Relaxed surfaces of CaO (I4/m)

Miller indices refer to the conventional cell with roughly a = 12.2 Å, c = 4.8 Å. A slab's termination, or an adsorbate's site, needn't be the most stable one. Unless it was free, the lattice is the bulk crystal's, which may come from another functional.

A (100) slab (24 Ca and 24 O atoms), relaxed in r2SCAN:
48
Lattice="4.7374 0 0 0 12.3762 0 0 0 26.3031" pbc="T T F"
Ca 2.369 9.702 7.525
O 0 9.707 7.551
Ca 0 7.518 8.045
O 2.369 7.532 8.047
Ca 2.369 5.179 8.433
O 0 5.181 8.49
Ca 0 2.883 8.996
O 2.369 2.89 9.006
O 0 0.611 9.479
Ca 2.369 0.631 9.452
Ca 0 10.618 9.645
O 2.369 10.588 9.656
O 0 7.993 10.392
Ca 2.369 7.986 10.412
O 2.369 5.666 10.647
Ca 0 5.664 10.694
O 0 3.412 11.368
Ca 2.369 3.443 11.392
Ca 0 0.981 11.765
O 2.369 0.984 11.752
O 0 11.008 12.135
Ca 2.369 11.02 12.12
Ca 0 8.79 12.565
O 2.369 8.785 12.581
Ca 0 3.586 13.738
O 2.369 3.592 13.723
O 0 1.368 14.168
Ca 2.369 1.357 14.183
Ca 0 11.395 14.538
O 2.369 11.392 14.551
Ca 2.369 8.934 14.911
O 0 8.964 14.935
Ca 0 6.712 15.609
O 2.369 6.71 15.656
O 0 4.384 15.911
Ca 2.369 4.39 15.891
O 2.369 1.788 16.647
Ca 0 1.759 16.658
O 0 11.765 16.824
Ca 2.369 11.745 16.851
Ca 0 9.494 17.307
O 2.369 9.486 17.297
O 0 7.195 17.813
Ca 2.369 7.197 17.87
O 2.369 4.844 18.256
Ca 0 4.858 18.258
O 0 2.67 18.752
Ca 2.369 2.675 18.778

A (100) slab (24 Ca and 24 O atoms), relaxed in r2SCAN with the first 20 atoms held:
48
Lattice="4.7374 0 0 0 12.3762 0 0 0 26.7462" pbc="T T F"
O 0 1.392 11.275
Ca 2.369 1.382 11.278
Ca 0 11.377 11.661
O 2.369 11.381 11.671
Ca 2.369 8.931 12.067
O 0 8.957 12.08
O 2.369 6.735 12.844
Ca 0 6.752 12.839
O 0 4.387 13.048
Ca 2.369 4.4 13.022
Ca 0 1.788 13.724
O 2.369 1.801 13.698
O 0 11.83 13.902
Ca 2.369 11.813 13.907
Ca 0 9.633 14.679
O 2.369 9.607 14.666
O 0 7.184 15.075
Ca 2.369 7.187 15.085
Ca 0 4.806 15.468
O 2.369 4.796 15.472
Ca 0 5.325 7.87
O 2.369 5.337 7.908
O 0 3.172 8.484
Ca 2.369 3.155 8.478
Ca 0 0.879 8.959
O 2.369 0.861 8.987
Ca 2.369 10.921 9.347
O 0 10.917 9.36
Ca 0 8.587 9.803
O 2.369 8.587 9.829
O 0 6.187 10.005
Ca 2.369 6.202 10.012
Ca 0 3.789 10.791
O 2.369 3.781 10.761
O 0 2.407 15.985
Ca 2.369 2.399 15.955
O 2.369 0.001 16.741
Ca 0 12.362 16.734
O 0 9.977 16.918
Ca 2.369 9.978 16.944
Ca 0 7.643 17.399
O 2.369 7.647 17.386
O 0 5.327 17.759
Ca 2.369 5.309 17.787
Ca 0 3.033 18.268
O 2.369 3.016 18.262
O 0 0.852 18.838
Ca 2.369 0.863 18.876

A (310) slab (36 Ca and 36 O atoms), relaxed in r2SCAN with the first 28 atoms held:
72
Lattice="4.7374 0 0 2.3687 19.5685 0 0 0 26.4157" pbc="T T F"
O 2.369 3.342 11.067
Ca 4.737 3.342 11.078
O 4.737 5.77 11.446
O 2.369 8.12 11.424
Ca 4.737 8.102 11.424
Ca 2.369 5.79 11.467
Ca 2.369 10.391 11.993
O 4.737 10.412 11.973
O 2.369 13.071 12.174
Ca 4.737 13.091 12.154
Ca 2.369 15.38 12.723
O 4.737 15.362 12.723
O 2.369 17.712 12.701
Ca 4.737 17.692 12.68
O 2.369 0.572 13.079
Ca 4.737 0.572 13.069
Ca 2.369 2.952 13.459
O 4.737 2.963 13.458
O 2.369 5.221 13.738
Ca 4.737 5.221 13.756
O 2.369 10.434 14.323
Ca 4.737 10.434 14.305
Ca 2.369 12.703 14.602
O 4.737 12.692 14.602
O 2.369 15.083 14.981
Ca 4.737 15.083 14.992
Ca 2.369 0.275 15.337
O 4.737 0.293 15.337
Ca 2.369 16.327 7.614
O 4.737 16.327 7.661
O 2.369 18.532 8.063
Ca 4.737 18.555 8.055
O 2.369 1.323 8.417
Ca 4.737 1.319 8.397
Ca 2.369 3.675 8.749
O 4.737 3.671 8.764
O 2.369 6.015 9.02
Ca 4.737 6 8.994
Ca 2.369 8.418 9.176
O 4.737 8.412 9.212
O 2.369 10.817 9.615
Ca 4.737 10.82 9.606
O 2.369 15.622 9.808
Ca 4.737 15.592 9.814
Ca 2.369 13.17 9.881
O 4.737 13.182 9.883
Ca 2.369 18.053 10.38
O 4.737 18.075 10.383
Ca 2.369 0.939 10.728
O 4.737 0.938 10.702
Ca 2.369 17.522 15.436
O 4.737 17.49 15.447
O 2.369 2.547 15.892
Ca 4.737 2.527 15.891
Ca 2.369 5.475 16.073
O 4.737 5.459 16.092
Ca 2.369 9.986 16.545
O 4.737 10 16.546
O 2.369 12.322 16.943
O 2.369 7.695 17.028
Ca 4.737 7.736 17.01
Ca 4.737 12.321 16.976
Ca 2.369 14.636 17.319
O 4.737 14.654 17.31
O 2.369 16.868 17.644
Ca 4.737 16.87 17.69
Ca 2.369 2.631 18.174
O 4.737 2.618 18.158
O 2.369 4.839 18.397
Ca 4.737 4.836 18.403
Ca 2.369 6.959 19.144
O 4.737 6.987 19.117

A (510) slab (60 Ca and 60 O atoms), relaxed in r2SCAN with the first 24 atoms held:
120
Lattice="4.7374 0 0 2.3687 31.5532 0 0 0 25.1199" pbc="T T F"
O 2.369 19.385 12.364
Ca 4.737 19.367 12.367
Ca 4.737 29.038 12.424
O 2.369 29.061 12.442
O 2.369 9.904 12.527
Ca 4.737 9.902 12.509
Ca 2.369 12.19 12.523
O 4.737 12.179 12.524
O 2.369 24.39 12.495
Ca 4.737 24.408 12.472
Ca 2.369 31.516 12.506
O 4.737 31.518 12.516
Ca 2.369 2.373 12.597
O 4.737 2.384 12.596
O 2.369 4.659 12.593
Ca 4.737 4.661 12.611
O 2.369 14.599 12.604
Ca 4.737 14.6 12.614
Ca 2.369 21.708 12.648
O 4.737 21.726 12.625
Ca 2.369 17.078 12.696
O 4.737 17.055 12.678
Ca 2.369 26.75 12.753
O 4.737 26.732 12.756
Ca 2.369 26.735 7.175
O 4.737 26.743 7.222
Ca 2.369 17.398 7.585
O 4.737 17.406 7.634
Ca 2.369 7.121 7.708
O 2.369 19.656 7.713
Ca 4.737 19.669 7.709
Ca 2.369 31.518 7.728
Ca 2.369 2.374 7.801
O 4.737 2.358 7.824
O 2.369 4.734 7.81
Ca 4.737 4.73 7.795
O 4.737 7.106 7.761
O 2.369 9.518 7.837
Ca 4.737 9.508 7.831
O 4.737 11.746 7.785
Ca 2.369 11.752 7.757
Ca 2.369 22.033 7.766
O 4.737 22.041 7.799
O 2.369 28.994 7.829
Ca 4.737 28.999 7.836
O 4.737 31.514 7.757
O 2.369 24.512 7.911
Ca 4.737 24.503 7.926
Ca 4.737 16.946 9.891
O 2.369 16.967 9.865
O 2.369 7.174 9.972
Ca 4.737 7.158 10.014
O 2.369 12.256 10.009
Ca 4.737 12.278 10.01
Ca 2.369 0.003 10.11
Ca 2.369 19.455 10.073
O 4.737 19.456 10.084
O 2.369 21.882 10.128
Ca 2.369 29.228 10.11
O 4.737 29.241 10.125
O 2.369 31.536 10.089
O 2.369 2.39 10.161
Ca 4.737 2.388 10.165
Ca 2.369 4.848 10.245
O 4.737 4.825 10.221
Ca 2.369 9.486 10.246
O 4.737 9.495 10.229
Ca 4.737 21.873 10.169
Ca 2.369 24.175 10.199
O 4.737 24.173 10.197
Ca 2.369 14.636 10.282
O 4.737 14.621 10.305
O 2.369 31.496 14.814
Ca 4.737 31.481 14.838
Ca 2.369 5.077 14.874
O 4.737 5.068 14.891
Ca 2.369 9.715 14.875
O 4.737 9.738 14.899
O 2.369 21.943 14.923
Ca 4.737 21.941 14.921
O 2.369 12.173 14.958
Ca 4.737 12.175 14.955
Ca 2.369 14.56 15.01
O 4.737 14.58 15.03
O 2.369 16.875 14.995
Ca 4.737 16.888 15.01
Ca 2.369 24.243 14.951
O 4.737 24.234 14.992
O 2.369 26.661 15.036
Ca 4.737 26.662 15.047
O 2.369 2.307 15.111
Ca 4.737 2.285 15.11
O 2.369 7.389 15.148
Ca 4.737 7.405 15.106
Ca 2.369 29.17 15.229
O 4.737 29.149 15.255
Ca 2.369 21.613 17.194
O 4.737 21.604 17.209
O 4.737 2.817 17.335
O 2.369 5.045 17.283
Ca 4.737 5.055 17.289
O 2.369 9.829 17.31
Ca 4.737 9.833 17.325
Ca 2.369 12.189 17.319
O 4.737 12.205 17.296
Ca 2.369 17.118 17.283
O 4.737 17.122 17.291
O 2.369 24.075 17.321
Ca 2.369 2.811 17.363
Ca 2.369 7.442 17.412
O 4.737 7.457 17.359
O 2.369 14.602 17.363
Ca 4.737 14.598 17.392
Ca 4.737 24.084 17.354
Ca 2.369 26.447 17.411
O 4.737 26.46 17.407
O 2.369 28.71 17.486
Ca 4.737 28.718 17.535
O 2.369 19.373 17.898
Ca 4.737 19.381 17.945

A (210) slab (48 Ca and 48 O atoms), relaxed in r2SCAN with the first 36 atoms held:
96
Lattice="4.7374 0 0 0 27.674 0 0 0 25.6774" pbc="T T F"
O 0 11.151 10.733
Ca 2.369 11.128 10.75
Ca 0 21.35 10.892
O 2.369 21.339 10.891
O 0 3.567 11.15
Ca 2.369 3.557 11.149
Ca 0 13.778 11.291
O 2.369 13.755 11.308
O 0 23.652 11.604
Ca 2.369 23.651 11.615
O 2.369 5.763 11.746
Ca 0 5.761 11.764
O 0 15.946 12.176
Ca 2.369 15.964 12.178
Ca 0 26.02 12.346
O 2.369 26.003 12.322
Ca 0 18.259 12.463
O 2.369 18.276 12.486
Ca 2.369 0.641 12.63
O 0 0.658 12.633
Ca 0 10.844 13.045
O 2.369 10.841 13.063
O 0 20.626 13.204
Ca 2.369 20.627 13.193
Ca 0 2.826 13.517
O 2.369 2.849 13.5
O 0 13.037 13.658
Ca 2.369 13.048 13.66
Ca 0 22.928 13.916
O 2.369 22.939 13.917
O 0 5.453 14.076
Ca 2.369 5.476 14.058
Ca 0 15.349 14.382
O 2.369 15.35 14.372
O 0 25.135 14.513
Ca 2.369 25.132 14.531
Ca 2.369 9.927 7.531
Ca 0 27.569 7.496
O 2.369 27.561 7.538
O 0 9.896 7.556
Ca 0 19.808 8.05
O 2.369 19.823 8.069
O 0 2.041 8.19
Ca 2.369 2.056 8.181
Ca 0 11.965 8.469
O 2.369 11.968 8.478
O 0 22.015 8.641
Ca 2.369 22.046 8.617
Ca 0 4.306 8.857
O 2.369 4.304 8.89
O 0 14.125 9.039
Ca 2.369 14.115 9.022
Ca 0 24.259 9.354
O 2.369 24.253 9.371
O 2.369 8.944 9.535
O 0 6.569 9.633
Ca 2.369 6.576 9.634
Ca 0 8.9 9.551
O 0 26.619 9.616
Ca 2.369 26.588 9.631
O 0 19.132 10.222
Ca 2.369 19.115 10.214
Ca 0 1.273 10.421
O 2.369 1.277 10.418
Ca 0 7.619 14.86
O 2.369 7.609 14.905
Ca 2.369 17.729 15.136
O 0 9.928 15.242
Ca 2.369 9.92 15.215
O 0 17.695 15.15
Ca 0 20.031 15.447
O 2.369 20.046 15.432
O 2.369 27.644 15.427
Ca 0 27.664 15.417
O 0 2.371 15.734
Ca 2.369 2.388 15.741
O 2.369 12.33 16.122
Ca 0 12.351 16.124
O 0 22.238 16.159
Ca 2.369 22.228 16.186
Ca 0 4.668 16.344
O 2.369 4.67 16.332
O 0 14.685 16.604
Ca 2.369 14.672 16.604
Ca 0 24.492 16.81
O 2.369 24.507 16.797
O 0 6.942 17.019
Ca 2.369 6.942 17.075
O 2.369 16.815 17.248
Ca 0 16.804 17.294
O 0 26.651 17.445
Ca 2.369 26.651 17.482
Ca 0 9.246 17.585
O 2.369 9.258 17.583
O 0 11.387 18.204
Ca 2.369 11.375 18.233

A (100) slab (96 Ca and 96 O atoms), relaxed in r2SCAN with the first 80 atoms held:
192
Lattice="9.4748 0 0 4.7374 24.7524 0 0 0 26.7462" pbc="T T F"
Ca 2.369 10.994 11.278
O 4.737 10.984 11.275
Ca 7.106 10.994 11.278
O 9.475 10.984 11.275
O 4.737 23.36 11.275
Ca 7.106 23.37 11.278
O 9.475 23.36 11.275
Ca 11.844 23.37 11.278
O 2.369 0.996 11.671
Ca 4.737 0.999 11.661
O 7.106 0.996 11.671
Ca 9.475 0.999 11.661
Ca 4.737 13.376 11.661
O 7.106 13.372 11.671
Ca 9.475 13.376 11.661
O 11.844 13.372 11.671
Ca 2.369 3.445 12.067
O 4.737 3.419 12.08
Ca 7.106 3.445 12.067
O 9.475 3.419 12.08
O 4.737 15.795 12.08
Ca 7.106 15.821 12.067
O 9.475 15.795 12.08
Ca 11.844 15.821 12.067
O 2.369 5.642 12.844
Ca 4.737 5.624 12.839
O 7.106 5.642 12.844
Ca 9.475 5.624 12.839
Ca 4.737 18.001 12.839
O 7.106 18.018 12.844
Ca 9.475 18.001 12.839
O 11.844 18.018 12.844
Ca 2.369 7.976 13.022
O 4.737 7.989 13.048
Ca 7.106 7.976 13.022
O 9.475 7.989 13.048
O 4.737 20.365 13.048
Ca 7.106 20.352 13.022
O 9.475 20.365 13.048
Ca 11.844 20.352 13.022
O 2.369 10.575 13.698
Ca 4.737 10.588 13.724
O 7.106 10.575 13.698
Ca 9.475 10.588 13.724
Ca 4.737 22.965 13.724
O 7.106 22.952 13.698
Ca 9.475 22.965 13.724
O 11.844 22.952 13.698
O 4.737 0.547 13.902
O 9.475 0.547 13.902
Ca 2.369 0.564 13.907
Ca 7.106 0.564 13.907
O 4.737 12.923 13.902
Ca 7.106 12.94 13.907
O 9.475 12.923 13.902
Ca 11.844 12.94 13.907
Ca 4.737 2.743 14.679
Ca 9.475 2.743 14.679
O 2.369 2.769 14.666
O 7.106 2.769 14.666
Ca 4.737 15.12 14.679
O 7.106 15.145 14.666
Ca 9.475 15.12 14.679
O 11.844 15.145 14.666
Ca 2.369 5.189 15.085
O 4.737 5.193 15.075
Ca 7.106 5.189 15.085
O 9.475 5.193 15.075
O 4.737 17.569 15.075
Ca 7.106 17.565 15.085
O 9.475 17.569 15.075
Ca 11.844 17.565 15.085
O 2.369 7.58 15.472
Ca 4.737 7.57 15.468
O 7.106 7.58 15.472
Ca 9.475 7.57 15.468
Ca 4.737 19.946 15.468
Ca 9.475 19.946 15.468
O 7.106 19.957 15.472
O 11.844 19.957 15.472
O 2.369 7.039 7.907
O 7.106 7.039 7.907
Ca 4.737 7.052 7.869
Ca 9.475 7.052 7.869
Ca 4.737 19.428 7.869
O 7.106 19.415 7.907
Ca 9.475 19.428 7.869
O 11.844 19.415 7.907
Ca 2.369 9.221 8.478
O 4.737 9.204 8.483
Ca 7.106 9.221 8.478
O 9.475 9.204 8.483
O 4.737 21.58 8.483
Ca 7.106 21.597 8.478
O 9.475 21.58 8.483
Ca 11.844 21.597 8.478
O 2.369 11.514 8.986
Ca 4.737 11.496 8.959
O 7.106 11.514 8.986
Ca 9.475 11.496 8.959
Ca 4.737 23.872 8.959
O 7.106 23.89 8.986
Ca 9.475 23.872 8.959
O 11.844 23.89 8.986
Ca 2.369 1.454 9.347
Ca 7.106 1.454 9.347
Ca 7.106 13.831 9.347
Ca 11.844 13.831 9.347
O 4.737 1.459 9.36
O 9.475 1.459 9.36
O 4.737 13.835 9.36
O 9.475 13.835 9.36
O 2.369 3.788 9.829
Ca 4.737 3.788 9.802
O 7.106 3.788 9.829
Ca 9.475 3.788 9.802
Ca 4.737 16.165 9.802
O 7.106 16.165 9.829
Ca 9.475 16.165 9.802
O 11.844 16.165 9.829
Ca 2.369 6.173 10.01
O 4.737 6.189 10.002
Ca 7.106 6.173 10.01
O 9.475 6.189 10.002
Ca 7.106 18.549 10.01
Ca 11.844 18.549 10.01
O 4.737 18.565 10.002
O 9.475 18.565 10.002
O 2.369 8.595 10.761
Ca 4.737 8.586 10.791
O 7.106 8.595 10.761
Ca 9.475 8.586 10.791
Ca 4.737 20.962 10.791
O 7.106 20.972 10.761
Ca 9.475 20.962 10.791
O 11.844 20.972 10.761
Ca 2.369 9.978 15.955
O 4.737 9.969 15.985
Ca 7.106 9.978 15.955
O 9.475 9.969 15.985
O 4.737 22.345 15.985
O 9.475 22.345 15.985
Ca 7.106 22.355 15.955
Ca 11.844 22.355 15.955
O 2.369 -0.001 16.744
Ca 4.737 0.015 16.736
O 7.106 -0.001 16.744
Ca 9.475 0.015 16.736
O 2.369 12.375 16.744
Ca 4.737 12.391 16.736
O 7.106 12.375 16.744
Ca 9.475 12.391 16.736
Ca 2.369 2.4 16.944
O 4.737 2.4 16.918
Ca 7.106 2.4 16.944
O 9.475 2.4 16.918
O 4.737 14.776 16.918
Ca 7.106 14.776 16.944
O 9.475 14.776 16.918
Ca 11.844 14.776 16.944
O 2.369 4.729 17.387
Ca 4.737 4.734 17.399
O 7.106 4.729 17.387
Ca 9.475 4.734 17.399
Ca 4.737 17.11 17.399
O 7.106 17.106 17.387
Ca 9.475 17.11 17.399
O 11.844 17.106 17.387
Ca 2.369 7.068 17.787
O 4.737 7.05 17.76
Ca 7.106 7.068 17.787
O 9.475 7.05 17.76
O 4.737 19.427 17.76
Ca 7.106 19.444 17.787
O 9.475 19.427 17.76
Ca 11.844 19.444 17.787
Ca 4.737 9.343 18.268
Ca 9.475 9.343 18.268
O 2.369 9.36 18.264
O 7.106 9.36 18.264
Ca 4.737 21.719 18.268
O 7.106 21.736 18.264
Ca 9.475 21.719 18.268
O 11.844 21.736 18.264
O 4.737 11.525 18.839
O 9.475 11.525 18.839
O 4.737 23.901 18.839
O 9.475 23.901 18.839
Ca 2.369 11.513 18.878
Ca 7.106 11.513 18.878
Ca 7.106 23.889 18.878
Ca 11.844 23.889 18.878
